Relaxed structures from a DFT study of bis(N,N'-diisopropylacetamidinato)magnesium adsorbed on α-cristobalite SiO2(101) with 4.9 single silanols per nm²

They can include metastable forms and reference structures, such as a clean host or a free molecule. Learned potentials proposed many of the starting structures, and made any amorphous part.

A slab (C16H50MgN4O64Si32), relaxed in r2SCAN+rVV10 with the first 40 atoms held:
167
Lattice="12.8567 0 0 -2.0524 12.6918 0 0 0 32" pbc="T T F"
H 7.08 2.814 5
H 3.353 5.987 5
H -0.375 9.16 5
H 8.755 12.333 5
H 1.73 0.184 5.474
H 10.859 3.357 5.474
H 7.132 6.53 5.474
H 3.405 9.703 5.474
O 5.86 1.102 6.332
O 2.133 4.275 6.332
O 11.262 7.448 6.332
O 7.535 10.621 6.332
Si 6.589 2.542 6.355
Si 2.862 5.715 6.355
Si -0.866 8.888 6.355
Si 8.264 12.061 6.355
Si 2.254 0.294 6.843
O 9.267 0.518 6.773
Si 11.383 3.467 6.843
O 5.539 3.691 6.773
Si 7.656 6.64 6.843
O 1.812 6.864 6.773
Si 3.929 9.813 6.843
O 10.941 10.037 6.773
O 0 2.816 6.898
O 9.129 5.989 6.898
O 5.402 9.162 6.898
O 1.675 12.335 6.898
Si 5.232 0.017 7.345
O 2.383 1.84 7.29
Si 1.505 3.19 7.345
O 11.512 5.013 7.29
Si 10.634 6.363 7.345
O 7.785 8.186 7.29
Si 6.907 9.536 7.345
O 4.058 11.358 7.29
O 7.806 2.577 7.414
O 4.078 5.75 7.414
O 0.351 8.923 7.414
O 9.48 12.096 7.414
Si 10.775 11.238 7.846
Si 9.104 1.717 7.859
O 10.407 2.672 7.865
Si 5.376 4.895 7.864
O 6.686 5.84 7.864
Si 1.647 8.07 7.855
O 2.958 9.014 7.864
O -0.776 12.191 7.864
O 5.29 0.643 8.828
O 1.525 3.816 8.831
O 10.65 6.976 8.836
O 6.984 10.162 8.822
O 10.534 10.66 9.33
O 8.913 1.151 9.366
O 5.165 4.395 9.393
O 1.41 7.556 9.369
O 0.038 2.152 10.234
O 5.544 8.416 10.166
Si 6.306 9.846 10.243
O 1.743 11.633 10.155
Si 4.597 0.344 10.25
Si 0.851 3.555 10.268
O 9.227 5.279 10.268
Si 9.987 6.713 10.278
O 5.248 11.036 10.533
O 3.601 1.572 10.574
O -0.145 4.773 10.621
O 8.956 7.909 10.612
Si 9.352 1.311 10.918
Si 5.601 4.565 10.949
Si 1.891 7.744 10.903
Si 11.042 10.855 10.851
O -0.346 10.22 11.015
O 3.369 7.124 11.064
O 10.84 0.745 11.177
O 7.083 3.97 11.167
O -1.688 12.419 11.241
Si 1.167 10.681 11.349
O 5.745 0.3 11.397
Si 12.396 1.106 11.376
O 9.401 2.864 11.36
O 2.009 3.527 11.399
Si 8.638 4.286 11.415
O 11.147 6.744 11.404
Si 4.901 7.53 11.375
O 1.998 9.288 11.387
O 7.437 9.88 11.398
O 5.668 6.102 11.452
Si 3.337 2.665 11.738
Si 5.014 12.121 11.705
O 8.323 0.441 11.828
Si -0.383 5.897 11.764
O 0.871 6.913 11.849
Si 8.776 9.041 11.764
O 10.012 10.08 11.822
O 4.576 3.697 11.86
O 5.104 8.477 12.665
O 1.303 11.586 12.674
O -0.198 1.781 12.841
H 5.025 10.264 12.85
O 8.838 5.003 12.869
H 3.239 0.913 13.087
H 0.727 1.762 13.129
O 3.016 1.861 13.12
O 4.777 11.199 13.059
H 9.748 5.056 13.191
O -0.701 5.171 13.189
H 8.427 7.398 13.221
O 8.663 8.333 13.218
H -0.397 4.263 13.294
H 6.419 1.787 13.411
H 1.492 11.28 13.633
H 2.821 7.319 13.685
H 4.813 8.455 13.659
H -0.481 10.01 13.965
H 0.844 8.876 14.242
H 7.989 10.57 14.295
H 7.22 12.16 14.33
C 6.706 1.962 14.449
H 6.997 3.011 14.54
H 7.58 1.345 14.673
H 2.662 5.869 14.673
C 2.825 6.948 14.709
C 0.062 9.457 14.734
C 7.8 11.445 14.919
H 4.69 2.221 15.032
H 4.901 6.614 14.967
Mg 3.927 10.917 14.978
H 1.979 7.397 15.23
N 4.493 8.681 15.186
H -0.639 8.76 15.195
N 1.794 11.137 15.207
H 8.76 11.905 15.167
N 5.238 0.211 15.29
C 5.549 1.637 15.384
C 4.133 7.267 15.416
H 1.988 0.422 15.521
H 7.706 8.527 15.478
C 1.978 12.446 15.534
C 5.671 9.125 15.708
H 6.611 7.175 15.759
C 0.657 10.403 15.775
N 5.765 10.427 15.843
C 6.822 8.206 16.03
C 2.905 0.586 16.089
H 3.139 1.646 16.067
H -0.138 11.1 16.061
C 7.036 11.056 16.185
H 8.249 0.32 16.496
C 5.852 2.056 16.822
H 1.915 8.984 16.796
H 7.656 10.361 16.762
H 6.074 3.125 16.869
C 4.023 6.907 16.896
H 3.738 5.858 17.01
C 1.101 9.668 17.036
H 2.703 0.299 17.123
H 7.065 8.24 17.093
C 6.773 12.275 17.055
H 6.712 1.511 17.213
H 9.764 0.048 17.362
H 4.962 7.058 17.43
H 3.26 7.519 17.38
H 5.004 1.855 17.48
H 0.281 9.095 17.477
H 1.469 10.375 17.784
H 6.207 12.004 17.949

A slab (C16H50MgN4O64Si32), relaxed in r2SCAN+rVV10 with the first 40 atoms held:
167
Lattice="12.8567 0 0 -2.0524 12.6918 0 0 0 32" pbc="T T F"
H 7.08 2.814 5
H 3.353 5.987 5
H -0.375 9.16 5
H 8.755 12.333 5
H 1.73 0.184 5.474
H 10.859 3.357 5.474
H 7.132 6.53 5.474
H 3.405 9.703 5.474
O 5.86 1.102 6.332
O 2.133 4.275 6.332
O 11.262 7.448 6.332
O 7.535 10.621 6.332
Si 6.589 2.542 6.355
Si 2.862 5.715 6.355
Si -0.866 8.888 6.355
Si 8.264 12.061 6.355
Si 2.254 0.294 6.843
O 9.267 0.518 6.773
Si 11.383 3.467 6.843
O 5.539 3.691 6.773
Si 7.656 6.64 6.843
O 1.812 6.864 6.773
Si 3.929 9.813 6.843
O 10.941 10.037 6.773
O 0 2.816 6.898
O 9.129 5.989 6.898
O 5.402 9.162 6.898
O 1.675 12.335 6.898
Si 5.232 0.017 7.345
O 2.383 1.84 7.29
Si 1.505 3.19 7.345
O 11.512 5.013 7.29
Si 10.634 6.363 7.345
O 7.785 8.186 7.29
Si 6.907 9.536 7.345
O 4.058 11.358 7.29
O 7.806 2.577 7.414
O 4.078 5.75 7.414
O 0.351 8.923 7.414
O 9.48 12.096 7.414
Si 9.105 1.718 7.854
O 10.407 2.674 7.864
Si 5.375 4.89 7.851
O 6.679 5.843 7.865
Si 1.655 8.065 7.85
O 2.951 9.026 7.863
Si 10.781 11.24 7.854
O -0.774 12.195 7.863
O 5.262 0.688 8.807
O 1.527 3.833 8.825
O 10.65 6.977 8.837
O 6.882 10.195 8.815
O 5.155 4.299 9.338
O 1.502 7.477 9.348
O 8.919 1.145 9.355
O 10.604 10.681 9.361
Si 4.578 0.444 10.237
O 0.035 2.203 10.241
O 1.739 11.721 10.2
Si 0.843 3.607 10.262
O 9.149 5.403 10.328
Si 9.976 6.795 10.291
O 5.479 8.544 10.29
Si 6.245 9.973 10.281
O 3.547 1.646 10.562
O -0.158 4.828 10.593
O 9.008 8.05 10.579
O 5.229 11.177 10.643
Si 9.377 1.386 10.89
Si 5.634 4.514 10.87
Si 1.958 7.724 10.883
Si 11.079 10.911 10.894
O 7.095 3.871 11.097
O 10.844 0.772 11.166
O 9.496 2.957 11.239
O 5.764 6.078 11.226
O 3.418 7.123 11.213
O 2.068 9.303 11.206
O -0.304 10.314 11.153
O 7.457 10.025 11.344
Si 1.248 10.682 11.349
O -1.672 12.483 11.259
O 5.724 0.467 11.37
Si 12.39 1.158 11.38
O 1.992 3.604 11.404
Si 8.618 4.305 11.4
O 11.14 6.782 11.418
Si 4.987 7.482 11.416
Si 3.32 2.741 11.733
Si 8.762 9.157 11.743
O 4.579 3.751 11.839
Si -0.374 5.944 11.751
O 0.876 6.968 11.818
Si 4.995 12.315 11.78
O 8.321 0.624 11.853
O 10.044 10.136 11.859
O -0.236 1.843 12.847
O 5.408 8.139 12.829
O 1.511 11.372 12.808
O 8.707 4.886 12.914
O 3.004 1.977 13.141
H 2.427 11.355 13.126
H 3.295 1.058 13.207
H 0.68 1.834 13.159
H -0.461 4.27 13.229
O -0.602 5.222 13.19
H 9.531 5.303 13.186
O 8.512 8.444 13.174
O 4.627 11.655 13.205
H 7.589 8.189 13.312
H 7.607 11.458 13.386
H 2.709 8.827 13.61
H 4.983 8.005 13.724
H 5.237 11.649 13.995
H 9.05 12.149 14.124
H 1.284 7.936 14.164
H 3.271 6.48 14.291
C 8.126 11.607 14.332
C 2.244 8.348 14.472
H 8.387 10.624 14.735
H 9.094 0.662 14.865
C 3.152 7.273 15.049
H 4.843 5.309 15.249
H 2.068 9.119 15.227
N 4.438 7.916 15.334
C 7.267 12.377 15.319
H 8.488 6.793 15.356
H 6.582 5.501 15.496
N 6.023 11.634 15.546
H 4.22 0.19 15.576
H 1.563 11.228 15.639
H 8.95 8.426 15.803
C 5.597 5.76 15.889
C 5.452 7.256 15.941
H 7.727 1.533 16.033
H 1.523 6.253 16.036
Mg 5.24 9.729 15.981
H 5.983 1.331 16.224
C 8.709 7.441 16.205
C 1.811 12.099 16.248
C 2.504 6.661 16.289
C 5.014 12.179 16.262
H 11.001 0.481 16.427
C 6.957 0.961 16.543
N 6.335 8.048 16.52
C 8.035 12.606 16.618
H 3.102 5.857 16.719
H 9.593 7.049 16.713
N 4.106 11.31 16.67
H 0.893 12.454 16.724
H 5.519 5.321 16.886
H 2.37 7.429 17.055
H 8.317 11.644 17.054
C 7.531 7.531 17.17
C 2.865 11.738 17.296
H 9.496 0.46 17.356
H 7.037 1.15 17.616
H 7.33 6.527 17.567
H 2.168 9.722 17.606
H 3.047 12.621 17.923
H 8.064 9.455 17.983
C 2.364 10.619 18.199
C 7.865 8.442 18.344
H 1.437 10.905 18.698
H 8.753 8.09 18.872
H 3.107 10.37 18.959
H 7.035 8.49 19.052

A slab (C16H50MgN4O64Si32), relaxed in r2SCAN+rVV10 with the first 40 atoms held:
167
Lattice="12.8567 0 0 -2.0524 12.6918 0 0 0 32" pbc="T T F"
H 7.08 2.814 5
H 3.353 5.987 5
H -0.375 9.16 5
H 8.755 12.333 5
H 1.73 0.184 5.474
H 10.859 3.357 5.474
H 7.132 6.53 5.474
H 3.405 9.703 5.474
O 5.86 1.102 6.332
O 2.133 4.275 6.332
O 11.262 7.448 6.332
O 7.535 10.621 6.332
Si 6.589 2.542 6.355
Si 2.862 5.715 6.355
Si -0.866 8.888 6.355
Si 8.264 12.061 6.355
Si 2.254 0.294 6.843
O 9.267 0.518 6.773
Si 11.383 3.467 6.843
O 5.539 3.691 6.773
Si 7.656 6.64 6.843
O 1.812 6.864 6.773
Si 3.929 9.813 6.843
O 10.941 10.037 6.773
O 0 2.816 6.898
O 9.129 5.989 6.898
O 5.402 9.162 6.898
O 1.675 12.335 6.898
Si 5.232 0.017 7.345
O 2.383 1.84 7.29
Si 1.505 3.19 7.345
O 11.512 5.013 7.29
Si 10.634 6.363 7.345
O 7.785 8.186 7.29
Si 6.907 9.536 7.345
O 4.058 11.358 7.29
O 7.806 2.577 7.414
O 4.078 5.75 7.414
O 0.351 8.923 7.414
O 9.48 12.096 7.414
Si 1.649 8.064 7.848
Si 10.784 11.239 7.848
Si 9.108 1.719 7.852
O 10.407 2.679 7.862
Si 5.378 4.893 7.851
O 6.679 5.848 7.864
O 2.953 9.016 7.864
O -0.777 12.201 7.863
O 5.209 0.663 8.819
O 1.534 3.839 8.822
O 10.63 7.01 8.826
O 6.92 10.155 8.832
O 1.438 7.465 9.332
O 10.63 10.651 9.343
O 8.956 1.141 9.352
O 5.189 4.325 9.353
Si 4.584 0.458 10.29
O 0.067 2.206 10.255
Si 0.855 3.619 10.261
O 9.164 5.407 10.292
Si 9.969 6.809 10.282
Si 6.246 10.01 10.288
O 5.405 8.621 10.351
O 1.765 11.732 10.367
O 3.558 1.673 10.617
O -0.163 4.829 10.584
O 8.966 8.027 10.629
O 5.291 11.276 10.556
Si 9.422 1.398 10.883
Si 5.669 4.556 10.882
Si 1.936 7.696 10.854
Si -1.729 10.885 10.865
O 7.127 3.92 11.141
O 3.396 7.04 11.079
O 10.886 0.778 11.181
O 9.546 2.976 11.2
O 5.797 6.129 11.239
O 2.093 9.253 11.207
O -0.278 10.263 11.163
O -1.627 12.463 11.211
O 5.79 0.575 11.353
Si 12.442 1.136 11.376
O 2 3.642 11.408
Si 8.669 4.318 11.389
O 11.148 6.812 11.393
Si 4.921 7.476 11.39
O 7.423 10.001 11.401
Si 1.279 10.639 11.483
Si -0.388 5.947 11.735
Si 3.338 2.8 11.754
O 4.605 3.802 11.847
O 0.883 6.941 11.833
Si 8.766 9.171 11.762
O 10.036 10.162 11.817
Si 5.031 12.359 11.753
O 8.364 0.67 11.852
O -0.143 1.766 12.864
O 8.835 4.914 12.892
O 5.168 7.978 12.924
O 1.57 11.139 12.961
H 0.792 1.791 13.119
O 4.735 11.639 13.128
O 2.99 2.125 13.202
H -0.408 4.3 13.245
H 9.733 5.13 13.171
O -0.701 5.214 13.16
H 4.878 8.866 13.17
O 8.623 8.539 13.255
H 7.872 7.948 13.373
H 7.924 11.65 13.488
H 3.567 1.429 13.551
H -1.821 11.478 13.703
H 2.507 7.998 13.933
H 5.707 2.292 13.965
Mg 3.119 11.342 14.094
H -1.019 9.993 14.23
H 0.621 11.573 14.332
H 6.903 1.06 14.377
H 5.678 11.281 14.411
H 9.364 0.241 14.533
C 7.952 12.047 14.503
H 1.418 9.219 14.596
C -1.658 10.819 14.553
H 8.97 12.365 14.722
C 6.263 1.842 14.789
H 10.239 10.396 14.845
C 2.053 8.367 14.853
H 6.906 2.615 15.214
H 1.408 7.578 15.246
N 6.069 10.757 15.215
N 0.31 11.988 15.227
N 4.426 0.275 15.285
N 3.993 9.794 15.317
H 8.057 10.101 15.393
C 7.473 11.02 15.521
C 5.265 9.788 15.673
C -1.013 11.58 15.697
C 3.207 0.183 15.774
C 5.337 1.282 15.861
C 3.12 8.747 15.869
H -1.615 12.473 15.905
H 5.795 7.758 15.99
H 3.695 7.841 16.082
H 4.758 2.121 16.261
H 2.576 2.079 16.485
C 5.873 8.708 16.523
H 4.693 12.517 16.607
H 6.924 8.897 16.717
H -0.438 9.771 16.723
C 2.689 1.065 16.874
C 7.652 11.556 16.94
C 6.145 0.652 16.995
H 1.928 10.163 16.976
C -0.936 10.715 16.953
H 7.146 12.518 17.041
H 1.721 0.735 17.236
C 2.496 9.25 17.17
H 8.713 11.705 17.151
H 10.915 10.49 17.312
H 6.822 1.384 17.44
H 5.353 8.597 17.474
H 1.818 8.508 17.597
H 3.384 1.108 17.711
H 7.247 10.879 17.695
H 5.498 0.255 17.78
H -0.385 11.203 17.76
H 3.262 9.489 17.912

The free adsorbate (C16H34MgN4), relaxed in r2SCAN+rVV10:
55
C16H34MgN4
Mg 0.016 0.018 -0.062
C -0.313 -2.462 -2.788
C 0.664 -2.842 -1.681
C 0.138 -4.039 -0.888
N 0.857 -1.686 -0.834
C 1.901 -1.53 -0.021
C 3.057 -2.493 0.05
N 1.839 -0.444 0.751
C 2.908 -0.051 1.641
C 2.301 0.65 2.851
C 3.901 0.873 0.932
H -1.27 -2.162 -2.352
H -0.492 -3.302 -3.462
H 0.072 -1.623 -3.369
H 1.609 -3.135 -2.163
H -0.023 -4.905 -1.534
H 0.834 -4.325 -0.097
H -0.814 -3.777 -0.418
H 3.047 -3.013 1.01
H 3.016 -3.238 -0.74
H 4.006 -1.962 -0.017
H 3.457 -0.931 2.004
H 3.075 0.984 3.545
H 1.733 1.526 2.525
H 1.618 -0.016 3.381
H 3.384 1.773 0.591
H 4.712 1.174 1.6
H 4.338 0.388 0.058
C 0.288 2.418 -2.861
C -0.707 2.807 -1.775
C -0.231 4.058 -1.034
N -0.86 1.684 -0.878
C -1.902 1.526 -0.06
C -3.089 2.451 -0.032
N -1.806 0.474 0.754
C -2.864 0.081 1.657
C -3.818 -0.91 0.986
C -2.236 -0.542 2.899
H 0.437 3.233 -3.571
H 1.254 2.174 -2.411
H -0.062 1.54 -3.406
H -1.661 3.043 -2.271
H -0.94 4.351 -0.258
H 0.729 3.855 -0.551
H -0.102 4.9 -1.718
H -4.02 1.886 -0.079
H -3.101 3.01 0.907
H -3.071 3.164 -0.851
H -3.447 0.955 1.979
H -4.619 -1.213 1.664
H -3.265 -1.803 0.685
H -4.268 -0.479 0.09
H -1.635 -1.41 2.614
H -1.58 0.172 3.399
H -2.999 -0.873 3.606
